Relaxed structures from a DFT study of these cases:
- tetrakis(dimethylamido)hafnium adsorbed on a full inhibitor layer of acetic acid (bound by AcOH → C2H3O2* + ½ H2; 6.8 per nm²) on bare Co(0001)
- the reaction Hf(NMe2)4 → C8H23HfN4* + H* (by C-H scission; Hf(NMe2)4 = tetrakis(dimethylamido)hafnium) at a full inhibitor layer of acetic acid (bound by AcOH → C2H3O2* + ½ H2; 6.8 per nm²) on bare Co(0001)
- the reaction [C2H3O2]* + Hf(NMe2)4 → NMe2* + [C2H3O2]Hf(NMe2)3* (Hf(NMe2)4 = tetrakis(dimethylamido)hafnium) at a full inhibitor layer of acetic acid (bound by AcOH → C2H3O2* + ½ H2; 6.8 per nm²) on bare Co(0001)
- the reaction Hf(NMe2)4 → Hf(NMe2)3* + NMe2* (Hf(NMe2)4 = tetrakis(dimethylamido)hafnium) at a full inhibitor layer of acetic acid (bound by AcOH → C2H3O2* + ½ H2; 6.8 per nm²) on bare Co(0001)
- tetrakis(dimethylamido)hafnium adsorbed on a full inhibitor layer of acetic acid (bound by AcOH → C2H3O2* + ½ H2; 6.8 per nm²), less one molecule per cell, on bare Co(0001)
- the reaction Hf(NMe2)4 → Hf(NMe2)3* + NMe2* (Hf(NMe2)4 = tetrakis(dimethylamido)hafnium) at a full inhibitor layer of acetic acid (bound by AcOH → C2H3O2* + ½ H2; 6.8 per nm²), less one molecule per cell, on bare Co(0001)
- the reaction Hf(NMe2)4 → C8H23HfN4* + H* (by C-H scission; Hf(NMe2)4 = tetrakis(dimethylamido)hafnium) at a full inhibitor layer of acetic acid (bound by AcOH → C2H3O2* + ½ H2; 6.8 per nm²), less one molecule per cell, on bare Co(0001)
- the reaction [C2H3O2]* + Hf(NMe2)4 → NMe2* + [C2H3O2]Hf(NMe2)3* (Hf(NMe2)4 = tetrakis(dimethylamido)hafnium) at a full inhibitor layer of acetic acid (bound by AcOH → C2H3O2* + ½ H2; 6.8 per nm²), less one molecule per cell, on bare Co(0001)

They can include metastable forms and reference structures, such as a clean host or a free molecule. Learned potentials proposed many of the starting structures, and made any amorphous part.

A slab (C18Co112H27O18, net moment 202.4 μB), relaxed in r2SCAN+rVV10 with the first 56 atoms held:
175
Lattice="13.0347 0 0 -6.5174 11.2884 0 0 0 25" pbc="T T F"
Co 3.724 0.537 6
Co 10.242 0.537 6
Co -0.466 1.344 6
Co 6.052 1.344 6
Co 1.862 2.15 6
Co 8.38 2.15 6
Co 4.19 2.957 6
Co 10.707 2.957 6
Co 0 3.763 6
Co 6.517 3.763 6
Co 2.328 4.569 6
Co 8.845 4.569 6
Co -1.862 5.375 6
Co 4.655 5.375 6
Co 0.465 6.182 6
Co 6.983 6.182 6
Co -3.724 6.988 6
Co 2.793 6.988 6
Co -1.397 7.794 6
Co 5.121 7.794 6
Co 0.931 8.601 6
Co 7.448 8.601 6
Co -3.259 9.407 6
Co 3.259 9.407 6
Co -0.931 10.213 6
Co 5.586 10.213 6
Co -5.121 11.02 6
Co 1.397 11.02 6
Co 5.121 0.269 8.001
Co 11.638 0.269 8.001
Co 0.931 1.075 8.001
Co 7.448 1.075 8.001
Co 3.259 1.881 8.001
Co 9.776 1.881 8.001
Co -0.931 2.688 8.001
Co 5.586 2.688 8.001
Co 1.397 3.494 8.001
Co 7.914 3.494 8.001
Co 3.724 4.3 8.001
Co 10.242 4.3 8.001
Co -0.465 5.107 8.001
Co 6.052 5.107 8.001
Co 1.862 5.913 8.001
Co 8.38 5.913 8.001
Co -2.328 6.719 8.001
Co 4.19 6.719 8.001
Co 0 7.526 8.001
Co 6.517 7.526 8.001
Co -4.19 8.332 8.001
Co 2.328 8.332 8.001
Co -1.862 9.138 8.001
Co 4.655 9.138 8.001
Co 0.466 9.945 8.001
Co 6.983 9.945 8.001
Co -3.724 10.751 8.001
Co 2.793 10.751 8.001
Co -0.471 1.374 10.026
Co 1.9 2.163 10.043
Co 8.413 2.162 10.031
Co 2.353 4.571 10.022
Co 2.814 7.011 10.031
Co 5.128 7.818 10.044
Co 7.467 8.624 10.036
Co 1.414 11.024 10.047
Co 3.738 0.557 10.116
Co 10.242 0.559 10.067
Co 6.037 1.355 10.075
Co 4.207 2.959 10.093
Co 10.707 2.975 10.13
Co -0.008 3.761 10.064
Co 6.512 3.769 10.05
Co 8.871 4.603 10.065
Co -1.856 5.373 10.057
Co 4.662 5.371 10.066
Co 0.463 6.194 10.053
Co 7.002 6.176 10.063
Co -3.721 6.996 10.057
Co -1.356 7.808 10.056
Co 0.95 8.603 10.079
Co -3.234 9.436 10.068
Co 3.279 9.424 10.084
Co -0.914 10.236 10.065
Co 5.599 10.207 10.091
Co -5.102 11.007 10.063
Co 0.944 1.12 11.876
Co 7.464 1.116 11.892
Co 7.904 3.526 11.904
Co 1.403 3.559 11.944
Co 1.901 5.932 11.886
Co -2.328 6.736 11.937
Co 6.535 7.561 11.914
Co 11.633 0.296 11.953
Co -0.917 2.653 12.041
Co 3.704 4.286 12.013
Co -0.437 5.12 12.003
Co 6.044 5.146 12.008
Co 4.257 6.733 11.975
Co 0.025 7.525 12.042
Co -4.174 8.333 11.975
Co 2.371 8.273 12.021
Co -1.86 9.129 11.997
Co 0.508 9.947 11.987
Co 2.775 10.736 12.024
Co -3.697 10.769 12.043
Co 5.172 0.246 12.08
Co 3.216 1.893 12.094
Co 9.754 1.887 12.085
Co 5.62 2.71 12.058
Co 10.259 4.339 12.088
Co 8.373 5.909 12.059
Co 4.647 9.142 12.053
Co 6.981 10.046 12.096
O 7.536 8.292 13.586
O 0.623 4.489 13.677
O -2.367 8.04 13.707
O 6.202 11.03 13.735
O 5.226 6.05 13.751
O 1.702 10.455 13.774
O 2.851 1.725 14.047
O 5.961 2.573 14.011
O 3.641 4.5 14.021
O 2.293 8.312 14.024
O -3.823 10.778 14.022
O 5.493 0.38 14.058
O 9.561 2.064 14.064
O -0.537 2.628 14.077
O 10.191 4.218 14.061
O 8.217 6.228 14.098
O -0.259 7.405 14.063
O 4.781 9.35 14.097
C 7.818 7.351 14.438
C 0.179 3.57 14.467
C 4.406 5.366 14.48
C -1.427 7.581 14.461
C 1.897 9.396 14.488
C 5.435 10.331 14.499
C 2.732 0.6 14.614
C 5.83 1.465 14.608
C 9.833 3.156 14.64
H -2.462 6.33 15.784
H 11.626 0.56 15.926
H 1.695 3.508 15.903
C 0.615 3.683 15.892
C 4.396 5.692 15.94
C -1.817 7.211 15.858
C 7.614 7.717 15.872
C 1.575 9.518 15.945
C 5.342 10.781 15.924
H 4.13 6.747 16.048
H 6.549 7.911 16.024
H 0.5 9.692 16.035
C 2.594 0.602 16.113
C 6.161 1.442 16.075
C 9.688 3.217 16.137
H -4.884 8.646 16.073
H 7.246 1.344 16.159
H 0.442 4.7 16.246
H 5.401 5.557 16.345
H -2.397 8.015 16.312
H 1.544 0.779 16.36
H 8.751 3.731 16.367
H 2.079 10.389 16.365
H 6.312 10.651 16.408
H 3.179 1.41 16.549
H 5.868 2.38 16.547
H 0.109 2.956 16.523
H 3.686 5.068 16.476
H 7.949 6.923 16.534
H -0.939 6.981 16.458
H 1.85 8.612 16.48
H 4.585 10.216 16.464
H -3.62 10.93 16.528
H 5.694 0.594 16.571
H 9.659 2.219 16.57
H 10.501 3.799 16.571

A slab (C26Co112H51HfN4O18, net moment 202.1 μB), relaxed in r2SCAN+rVV10 with the first 56 atoms held:
212
Lattice="13.0347 0 0 -6.5174 11.2884 0 0 0 30" pbc="T T F"
Co 3.724 0.537 6
Co 10.242 0.537 6
Co -0.466 1.344 6
Co 6.052 1.344 6
Co 1.862 2.15 6
Co 8.38 2.15 6
Co 4.19 2.957 6
Co 10.707 2.957 6
Co 0 3.763 6
Co 6.517 3.763 6
Co 2.328 4.569 6
Co 8.845 4.569 6
Co -1.862 5.375 6
Co 4.655 5.375 6
Co 0.465 6.182 6
Co 6.983 6.182 6
Co -3.724 6.988 6
Co 2.793 6.988 6
Co -1.397 7.794 6
Co 5.121 7.794 6
Co 0.931 8.601 6
Co 7.448 8.601 6
Co -3.259 9.407 6
Co 3.259 9.407 6
Co -0.931 10.213 6
Co 5.586 10.213 6
Co -5.121 11.02 6
Co 1.397 11.02 6
Co 5.121 0.269 8.001
Co 11.638 0.269 8.001
Co 0.931 1.075 8.001
Co 7.448 1.075 8.001
Co 3.259 1.881 8.001
Co 9.776 1.881 8.001
Co -0.931 2.688 8.001
Co 5.586 2.688 8.001
Co 1.397 3.494 8.001
Co 7.914 3.494 8.001
Co 3.724 4.3 8.001
Co 10.242 4.3 8.001
Co -0.465 5.107 8.001
Co 6.052 5.107 8.001
Co 1.862 5.913 8.001
Co 8.38 5.913 8.001
Co -2.328 6.719 8.001
Co 4.19 6.719 8.001
Co 0 7.526 8.001
Co 6.517 7.526 8.001
Co -4.19 8.332 8.001
Co 2.328 8.332 8.001
Co -1.862 9.138 8.001
Co 4.655 9.138 8.001
Co 0.466 9.945 8.001
Co 6.983 9.945 8.001
Co -3.724 10.751 8.001
Co 2.793 10.751 8.001
Co -0.473 1.363 10.036
Co 8.397 2.159 10.035
Co 0.022 3.773 10.045
Co 0.508 6.191 10.032
Co 5.138 7.824 10.028
Co 7.466 8.604 10.025
Co -5.104 11.029 10.007
Co 10.248 0.539 10.068
Co 3.728 0.559 10.093
Co 6.039 1.349 10.062
Co 1.898 2.191 10.054
Co 4.205 2.965 10.112
Co 10.727 2.976 10.072
Co 6.536 3.759 10.092
Co 2.364 4.596 10.071
Co 8.867 4.58 10.09
Co -1.86 5.394 10.059
Co 4.677 5.363 10.065
Co 7.001 6.166 10.074
Co -3.709 6.976 10.094
Co 2.798 7.007 10.054
Co -1.401 7.804 10.063
Co 0.955 8.634 10.06
Co -3.241 9.424 10.056
Co 3.282 9.417 10.086
Co -0.918 10.217 10.074
Co 5.573 10.232 10.064
Co 1.415 11.009 10.065
Co 0.943 1.094 11.864
Co 7.453 1.06 11.89
Co -0.424 5.149 11.908
Co 4.248 6.758 11.886
Co -0.004 7.541 11.891
Co 6.983 9.972 11.885
Co 5.092 0.249 12.024
Co 11.681 0.32 12.031
Co 9.809 1.911 11.987
Co -0.883 2.696 12.004
Co 7.973 3.478 12.005
Co 1.439 3.576 12.02
Co 10.313 4.323 12.035
Co 6.527 7.52 11.953
Co -4.201 8.303 11.971
Co -1.9 9.137 12.032
Co 4.681 9.15 12.048
Co -3.776 10.756 11.987
Co 2.819 10.773 12.04
Co 3.197 1.904 12.092
Co 5.634 2.642 12.053
Co 3.736 4.312 12.082
Co 6.029 5.064 12.053
Co 8.344 5.871 12.067
Co 1.898 5.97 12.079
Co -2.302 6.717 12.073
Co 2.325 8.329 12.054
Co 0.483 9.954 12.053
O 7.609 8.208 13.631
O 8.822 2.535 13.735
O 0.187 3.386 13.666
N 2.095 7.169 13.661
O 4.741 4.656 13.841
H 0.038 7.672 13.886
O -4.281 10.826 13.889
O 12.039 0.135 13.975
O 5.095 0.32 13.98
O 6.026 2.341 13.992
O -2.109 9.056 13.973
O 4.969 9.259 14.011
O 0.672 10.019 14.037
O 2.708 10.932 14.023
O 2.731 1.717 14.06
O 10.36 4.119 14.057
O 8.185 6.112 14.109
O -2.203 6.828 14.063
H 4.17 6.981 14.099
C 9.534 3.298 14.493
C 0.869 7.231 14.452
C 7.85 7.253 14.468
C 2.487 0.581 14.557
C 5.615 1.292 14.569
C 3.198 7.055 14.599
C -2.153 7.967 14.602
C 5.249 10.346 14.578
C 1.699 10.455 14.614
H 0.566 6.245 14.81
C 0.36 3.409 14.924
C 4.824 4.392 15.073
H 6.943 4.699 15.132
H 11.859 1.954 15.21
H 3.072 6.174 15.236
H 3.248 7.942 15.241
H 1.002 7.899 15.312
O 1.191 4.197 15.455
C -0.422 2.478 15.786
O 3.857 3.953 15.772
C 6.088 4.699 15.796
C 7.676 7.625 15.906
C 2.525 0.402 16.046
C 9.332 3.138 15.968
C 5.738 1.234 16.062
H 6.614 7.824 16.076
C -2.081 8.051 16.102
H -4.829 8.559 16.093
C 1.755 10.39 16.12
C 5.281 10.367 16.083
H 0.273 1.736 16.189
H 8.266 3.173 16.184
H 5.969 5.695 16.228
H 9.697 2.153 16.269
H -3.105 11.094 16.262
H 5.617 0.216 16.421
H 6.7 1.636 16.378
H -1.027 8.051 16.388
H 2.564 9.724 16.419
H 6.307 10.501 16.427
H -4.854 11.112 16.376
H 8.498 0.088 16.526
H 4.953 1.862 16.482
H 9.86 3.913 16.517
H -2.524 8.981 16.453
H 4.892 9.437 16.493
H 0.818 10.024 16.532
H 4.696 11.21 16.452
H 2.588 1.348 16.583
H -0.842 3.022 16.63
H 6.22 4.004 16.624
H -0.819 5.328 16.559
H 8.022 6.84 16.574
H -2.557 7.191 16.565
Hf 2.359 4.4 17.232
C -0.741 5.339 17.648
H 1.811 7.371 17.666
H 3.429 8.095 17.692
N 3.372 6.01 18.017
H -0.993 6.353 17.992
H -1.529 4.68 18.058
N 0.569 4.96 18.103
C 2.789 7.324 18.15
H 5.362 6.702 18.263
N 2.694 2.795 18.447
H 4.797 2.896 18.381
H 5.12 4.982 18.591
H 4.152 1.276 18.665
C 4.654 5.965 18.681
H 1.729 0.958 18.848
H 0.668 2.383 18.812
C 3.998 2.345 18.882
C 1.656 2.027 19.106
H 2.66 7.608 19.208
C 0.64 5.147 19.544
H 0.433 6.191 19.826
H 4.561 6.191 19.755
H 1.628 4.886 19.931
H 4.129 2.478 19.967
H -0.1 4.52 20.067
H 1.735 2.099 20.201

A slab (C18Co112H27O18, net moment 202.5 μB), relaxed in r2SCAN+rVV10 with the first 56 atoms held:
175
Lattice="13.0347 0 0 -6.5174 11.2884 0 0 0 25" pbc="T T F"
Co 3.724 0.537 6
Co 10.242 0.537 6
Co -0.466 1.344 6
Co 6.052 1.344 6
Co 1.862 2.15 6
Co 8.38 2.15 6
Co 4.19 2.957 6
Co 10.707 2.957 6
Co 0 3.763 6
Co 6.517 3.763 6
Co 2.328 4.569 6
Co 8.845 4.569 6
Co -1.862 5.375 6
Co 4.655 5.375 6
Co 0.465 6.182 6
Co 6.983 6.182 6
Co -3.724 6.988 6
Co 2.793 6.988 6
Co -1.397 7.794 6
Co 5.121 7.794 6
Co 0.931 8.601 6
Co 7.448 8.601 6
Co -3.259 9.407 6
Co 3.259 9.407 6
Co -0.931 10.213 6
Co 5.586 10.213 6
Co -5.121 11.02 6
Co 1.397 11.02 6
Co 5.121 0.269 8.001
Co 11.638 0.269 8.001
Co 0.931 1.075 8.001
Co 7.448 1.075 8.001
Co 3.259 1.881 8.001
Co 9.776 1.881 8.001
Co -0.931 2.688 8.001
Co 5.586 2.688 8.001
Co 1.397 3.494 8.001
Co 7.914 3.494 8.001
Co 3.724 4.3 8.001
Co 10.242 4.3 8.001
Co -0.465 5.107 8.001
Co 6.052 5.107 8.001
Co 1.862 5.913 8.001
Co 8.38 5.913 8.001
Co -2.328 6.719 8.001
Co 4.19 6.719 8.001
Co 0 7.526 8.001
Co 6.517 7.526 8.001
Co -4.19 8.332 8.001
Co 2.328 8.332 8.001
Co -1.862 9.138 8.001
Co 4.655 9.138 8.001
Co 0.466 9.945 8.001
Co 6.983 9.945 8.001
Co -3.724 10.751 8.001
Co 2.793 10.751 8.001
Co -0.483 1.354 10.045
Co 1.882 2.167 10.043
Co 8.395 2.16 10.034
Co 2.353 4.57 10.042
Co 0.479 6.184 10.02
Co 2.83 7 10.025
Co -1.388 7.811 10.041
Co 5.132 7.818 10.049
Co 0.95 8.623 10.022
Co -5.108 11.017 10.044
Co 10.249 0.54 10.095
Co 3.746 0.564 10.09
Co 6.042 1.366 10.072
Co 4.209 2.969 10.086
Co 10.72 2.97 10.087
Co -0.007 3.759 10.064
Co 6.529 3.767 10.072
Co 8.868 4.59 10.085
Co -1.859 5.385 10.056
Co 4.671 5.378 10.072
Co 7.016 6.178 10.06
Co -3.703 6.996 10.106
Co 7.487 8.626 10.063
Co -3.258 9.424 10.07
Co 3.298 9.445 10.072
Co -0.912 10.248 10.052
Co 5.602 10.226 10.118
Co 1.418 11.017 10.069
Co 0.922 1.087 11.896
Co 7.437 1.061 11.903
Co 1.905 5.964 11.913
Co 0.038 7.529 11.899
Co 6.562 7.558 11.904
Co 2.361 8.315 11.91
Co -1.875 9.162 11.943
Co 3.214 1.936 12.045
Co 9.763 1.918 12.004
Co -0.913 2.629 12.045
Co 1.392 3.55 11.969
Co 7.931 3.502 11.989
Co 3.697 4.308 12.011
Co 10.3 4.331 12.03
Co -0.393 5.118 11.974
Co 6.068 5.136 12.005
Co -2.23 6.708 12.015
Co 4.254 6.734 12.01
Co 0.455 9.88 12.007
Co -3.691 10.824 12.005
Co 5.15 0.282 12.065
Co 11.606 0.26 12.076
Co 5.613 2.719 12.058
Co 8.395 5.911 12.064
Co -4.106 8.317 12.105
Co 4.641 9.123 12.062
Co 6.983 9.968 12.056
Co 2.74 10.765 12.084
O 7.459 8.238 13.639
O -4.868 11.251 13.628
O 8.731 2.567 13.716
O 0.628 4.523 13.688
O 5.221 6.013 13.772
O -2.74 8.946 13.824
O 11.718 0.032 14.041
O 5.272 0.422 14.049
O 5.724 2.618 14.033
O 10.177 4.236 14.043
O 3.585 4.516 14.01
O -1.831 6.913 14.003
O 0.566 9.524 13.968
O 2.792 1.826 14.079
O -0.601 2.704 14.069
O 8.173 6.176 14.112
O 4.681 9.141 14.057
O 2.35 10.87 14.066
C 2.067 0.885 14.442
C 9.374 3.394 14.475
C -0.016 3.725 14.474
C 4.425 5.296 14.491
C 7.718 7.274 14.47
C -2.182 8.006 14.498
C 5.462 1.531 14.62
C 1.432 10.192 14.602
C 4.914 10.243 14.629
H 0.505 0.901 15.835
C 1.591 0.777 15.853
C 9.077 3.302 15.938
C -0.05 4.116 15.915
C 7.45 7.578 15.908
H -0.663 5.02 15.981
C 4.541 5.45 15.976
H 6.389 7.809 16.009
C -1.947 8.236 15.962
C 5.384 1.574 16.124
H 8.021 3.542 16.081
C 1.35 10.155 16.105
C 4.886 10.273 16.135
H 4.38 6.497 16.24
H -0.888 8.078 16.169
H 8.009 8.471 16.194
H -2.236 9.245 16.25
H -4.708 11.068 16.238
H 9.233 2.274 16.272
H 0.956 4.368 16.253
H 5.555 5.184 16.282
H 4.785 2.434 16.426
H 0.313 10.27 16.415
H 4.952 0.656 16.516
H 2.051 1.54 16.477
H 6.388 1.702 16.535
H -0.486 3.329 16.526
H 9.697 3.992 16.504
H 3.818 4.819 16.486
H 7.722 6.739 16.545
H -2.512 7.499 16.536
H 1.696 9.178 16.452
H 4.285 9.456 16.528
H 5.906 10.167 16.512
H 4.5 11.233 16.478
H 1.971 10.928 16.55

A slab (C26Co112H51HfN4O18, net moment 201.8 μB), relaxed in r2SCAN+rVV10 with the first 56 atoms held:
212
Lattice="13.0347 0 0 -6.5174 11.2884 0 0 0 30" pbc="T T F"
Co 3.724 0.537 6
Co 10.242 0.537 6
Co -0.466 1.344 6
Co 6.052 1.344 6
Co 1.862 2.15 6
Co 8.38 2.15 6
Co 4.19 2.957 6
Co 10.707 2.957 6
Co 0 3.763 6
Co 6.517 3.763 6
Co 2.328 4.569 6
Co 8.845 4.569 6
Co -1.862 5.375 6
Co 4.655 5.375 6
Co 0.465 6.182 6
Co 6.983 6.182 6
Co -3.724 6.988 6
Co 2.793 6.988 6
Co -1.397 7.794 6
Co 5.121 7.794 6
Co 0.931 8.601 6
Co 7.448 8.601 6
Co -3.259 9.407 6
Co 3.259 9.407 6
Co -0.931 10.213 6
Co 5.586 10.213 6
Co -5.121 11.02 6
Co 1.397 11.02 6
Co 5.121 0.269 8.001
Co 11.638 0.269 8.001
Co 0.931 1.075 8.001
Co 7.448 1.075 8.001
Co 3.259 1.881 8.001
Co 9.776 1.881 8.001
Co -0.931 2.688 8.001
Co 5.586 2.688 8.001
Co 1.397 3.494 8.001
Co 7.914 3.494 8.001
Co 3.724 4.3 8.001
Co 10.242 4.3 8.001
Co -0.465 5.107 8.001
Co 6.052 5.107 8.001
Co 1.862 5.913 8.001
Co 8.38 5.913 8.001
Co -2.328 6.719 8.001
Co 4.19 6.719 8.001
Co 0 7.526 8.001
Co 6.517 7.526 8.001
Co -4.19 8.332 8.001
Co 2.328 8.332 8.001
Co -1.862 9.138 8.001
Co 4.655 9.138 8.001
Co 0.466 9.945 8.001
Co 6.983 9.945 8.001
Co -3.724 10.751 8.001
Co 2.793 10.751 8.001
Co 8.397 2.158 10.036
Co 6.531 3.766 10.05
Co -1.872 5.399 10.043
Co 0.48 6.185 10.002
Co 7.017 6.178 10.033
Co 2.812 6.983 10.024
Co 5.109 7.805 10.047
Co 0.935 8.62 10.044
Co 7.481 8.611 10.023
Co -5.111 11.042 10.026
Co 10.252 0.543 10.091
Co 3.752 0.56 10.075
Co -0.47 1.342 10.08
Co 6.046 1.366 10.072
Co 1.877 2.17 10.109
Co 4.202 2.968 10.081
Co 10.727 2.975 10.073
Co 0.021 3.744 10.058
Co 2.336 4.548 10.08
Co 8.86 4.588 10.088
Co 4.651 5.369 10.07
Co -3.701 6.996 10.124
Co -1.396 7.812 10.082
Co -3.239 9.411 10.053
Co 3.275 9.427 10.075
Co -0.914 10.233 10.088
Co 5.573 10.221 10.068
Co 1.411 11.007 10.067
Co 7.453 1.048 11.902
Co -0.453 5.103 11.874
Co 6.074 5.148 11.947
Co 0.027 7.493 11.938
Co 6.519 7.557 11.872
Co 2.374 8.292 11.938
Co 6.98 9.94 11.89
Co -3.711 10.768 11.937
Co 0.976 1.052 11.996
Co 3.305 1.896 12.045
Co 9.774 1.922 11.992
Co -0.93 2.672 12.027
Co 5.641 2.757 12.024
Co 7.954 3.491 11.99
Co 3.68 4.297 12.046
Co 10.275 4.375 12.019
Co 1.872 5.913 11.958
Co 4.228 6.704 12.019
Co -4.226 8.347 12.04
Co 4.652 9.112 12.048
Co -1.88 9.191 12.018
Co 0.506 9.871 12.045
Co 11.646 0.249 12.075
Co 5.201 0.287 12.069
Co 1.363 3.506 12.104
Co 8.366 5.936 12.068
Co -2.263 6.768 12.077
Co 2.781 10.771 12.054
H 1.441 7.208 12.92
O 1.661 0.106 13.706
O 5.247 6.121 13.716
O 8.768 2.584 13.754
O 5.767 0.503 13.985
O -0.9 2.593 13.992
O 5.895 2.736 14.002
O 10.148 4.314 14.031
O -4.683 8.331 13.999
O 4.818 9.06 14.044
O -2.002 9.267 14.003
O 0.805 9.508 14.048
O 2.533 10.928 14.046
O 5.362 11.233 14.027
O 3.26 1.62 14.068
O 1.187 3.382 14.125
O 3.766 4.493 14.068
O 8.124 6.102 14.068
O -1.898 7.037 14.088
H -0.082 5.497 14.152
C 2.552 0.671 14.447
C 9.442 3.398 14.483
C 4.685 5.235 14.46
C 5.856 1.618 14.573
C 0.149 2.864 14.625
C 8.135 7.239 14.602
C -1.929 8.191 14.626
C 5.14 10.143 14.609
C 1.687 10.197 14.624
H 2.157 5.774 15.098
C -0.442 5.51 15.182
H 1.511 7.437 15.205
H -1.413 5.078 15.387
C 1.638 6.491 15.737
C 2.755 0.111 15.824
H 6.287 5.063 15.809
C 5.2 5.129 15.862
H -2.727 11.064 15.873
C 9.324 3.223 15.968
H -4.432 10.561 15.999
C 5.898 1.602 16.079
C 0.145 2.497 16.09
N 0.321 5.952 16.123
C 7.828 7.34 16.076
C -1.836 8.258 16.128
C 1.783 10.111 16.13
C 5.313 10.132 16.109
H 0.141 1.406 16.152
H 9.381 2.162 16.218
H 6.755 7.516 16.178
H 8.345 3.599 16.277
H 4.793 4.25 16.35
H 6.378 10.233 16.334
H 4.926 1.948 16.44
H 6.658 2.289 16.448
H 4.942 6.032 16.422
H -0.784 8.381 16.397
H 2.576 9.402 16.383
H 6.077 0.596 16.454
H 10.099 3.787 16.488
H -4.684 8.185 16.52
H -2.383 9.119 16.505
H 4.947 9.203 16.543
H 4.794 10.987 16.545
H 2.06 11.08 16.544
H 2.608 0.892 16.573
H -0.776 2.845 16.562
H 1.019 2.891 16.604
H 8.081 6.415 16.592
H 2.24 6.672 16.637
H -2.218 7.34 16.578
H 0.848 9.762 16.565
H 2.721 4.184 17.175
Hf 0.1 5.807 18.245
C 2.75 4.035 18.256
H 2.76 2.951 18.444
H 9.31 5.047 18.354
H -2.927 6.613 18.488
H 3.7 4.443 18.629
H 10.582 2.991 18.73
H -0.411 9.6 18.711
N -1.659 4.95 18.78
N 1.616 4.665 18.894
C -2.95 5.602 18.899
H -1.616 8.329 18.929
H 1.988 9.032 18.92
N 0.381 7.662 19.017
H -0.752 3.095 19.205
C -1.722 3.589 19.292
H 2.449 7.362 19.289
C -0.632 8.67 19.255
C 1.686 8.125 19.461
H -3.27 5.673 19.948
H -2.026 3.571 20.349
C 1.596 4.478 20.333
H -0.702 8.921 20.323
H 1.682 8.366 20.534
H 1.53 3.416 20.606
H 2.493 4.896 20.811
H 0.727 4.981 20.781
